Relaxed structures: Cs3TeF

In Cs3TeF, one Te atom in 7 was replaced by As, Sb or Bi. All runs used one cell of 35 atoms, in which the atoms and the lattice relaxed.

Cs3TeF (Pm-3m), relaxed in PBE:
{"group": "Pm-3m", "cell": {"a": 5.917}, "sites": [["Cs", "3d", 0, 0, 0.5], ["F", "1a", 0, 0, 0], ["Te", "1b", 0.5, 0.5, 0.5]]}

As substituting for Te in Cs3TeF (Pm-3m), 1 in 7, spin-polarized, relaxed in PBE:
{"group": "R-3", "cell": {"a": 22.16, "c": 10.201}, "sites": [["As", "3b", 0, 0, 0.5], ["Cs", "9d", 0, 0.5, 0.5], ["Cs", "18f", 0.0231, 0.6184, 0.835], ["Cs", "18f", 0.0234, 0.1192, 0.8331], ["Cs", "18f", 0.0708, 0.8583, 0.5007], ["F", "3a", 0, 0, 0], ["F", "18f", 0.0474, 0.2381, 0.6671], ["Te", "18f", 0.0473, 0.237, 0.1654]]}
